Relaxed structures from a DFT study of the ligand transfer F* + BCl3 → Cl* + BFCl2, which hands Cl to a top Hf atom (originally bonded to 6 F) on amorphous HfF4

They can include metastable forms and reference structures, such as a clean host or a free molecule. Learned potentials proposed many of the starting structures, and made any amorphous part.

A slab (ClF83Hf21), relaxed in r2SCAN+rVV10 with the first 41 atoms held:
105
Lattice="11.8 0 0 0 11.8 0 0 0 30" pbc="T T F"
F 5.717 9.584 6
F 1.492 7.548 6.907
F 9.397 2.659 7.144
F 1.214 11.111 7.293
F 5.964 4.958 7.647
F 2.848 3.16 7.697
F 9.274 11.02 7.718
F 5.382 11.571 7.737
F 3.58 6.214 7.822
F 3.494 8.928 7.803
Hf 5.394 9.531 7.841
F 5.854 7.575 8.051
F 11.416 1.073 8.326
F 5.754 2.096 8.572
F 0.294 3.442 8.555
F 7.288 9.639 8.612
F 8.407 6.707 8.658
Hf 2.073 7.484 8.687
Hf 10.201 2.698 8.822
F 10.072 4.825 8.817
F 11.653 7.276 8.796
F 3.118 0.094 8.944
F 1.584 5.478 9.087
Hf 5.205 5.897 9.073
Hf 1.021 11.507 9.11
F 1.482 9.423 9.271
Hf 2.189 3.504 9.42
Hf 8.826 10.73 9.517
Hf 5.036 0.693 9.615
F 9.318 0.978 9.594
F 9.474 8.8 9.646
Hf 9.971 6.732 9.745
F 4.931 10.3 9.732
F 11.016 10.793 9.744
F 8.427 3.249 9.844
F 3.878 7.447 9.807
F 1.375 1.622 9.867
F 7.02 11.754 9.894
F 3.743 4.77 10.005
F 3.712 2.307 10.123
F 6.196 4.356 10.172
F 6.266 6.847 10.538
F 10.876 2.76 10.868
F 1.627 7.354 10.878
F 10.92 5.312 10.97
F 1.743 11.208 11.124
F 6.019 1.925 11.163
F 1.301 3.835 11.306
F 8.662 6.619 11.312
F 11.036 7.731 11.333
F 4.173 0.239 11.47
Hf 7.34 3.397 11.539
F 7.402 8.895 11.545
F 9.02 11.044 11.589
F 8.409 1.649 12.011
F 11.291 0.403 12.096
F 9.148 4.08 12.195
F 6.866 5.162 12.387
Hf 11.336 3.985 12.467
Hf 6.97 7.271 12.495
F 2.341 9.229 12.508
F 4.932 7.15 12.644
Hf 0.807 7.799 12.668
F 0.546 5.755 12.85
F 11.63 9.602 12.815
Hf 2.915 11.163 12.785
F 4.67 10.111 12.868
F 2.398 1.4 12.964
Hf 9.683 0.487 13.105
F 4.191 4.439 13.273
F 10.521 2.383 13.441
F 6.772 2.925 13.496
F 2.5 6.901 13.555
F 1.112 3.397 13.734
F 4.598 1.421 13.818
F 8.496 6.923 13.829
F 10.926 7.488 13.889
F 6.69 8.786 13.943
F 9.551 10.422 13.982
F 1.276 11.167 14.007
F 6.587 11.501 13.992
F 10.424 4.853 14.153
Hf 3.09 2.879 14.295
Hf 4.175 6.244 14.517
F 6.156 6.239 14.466
F 8.381 1.225 14.605
F 1.064 8.639 14.7
F 10.932 0.308 14.789
F 3.552 10.936 14.789
F 4.247 8.354 14.856
Hf 5.418 10.044 14.913
Hf 11.484 10.124 14.913
Hf 6.376 1.617 15.045
F 2.802 4.717 15.16
F 4.901 3.074 15.427
Hf 9.881 6.415 15.364
F 2.481 1.909 15.767
F 5.49 0.094 16.059
F 8.517 5.569 16.339
F 11.447 6.063 16.349
Cl 9.811 8.731 16.338
F 4.297 6.315 16.387
F 6.182 9.412 16.509
F 7.094 2.268 16.641
F 0.412 10.559 16.58
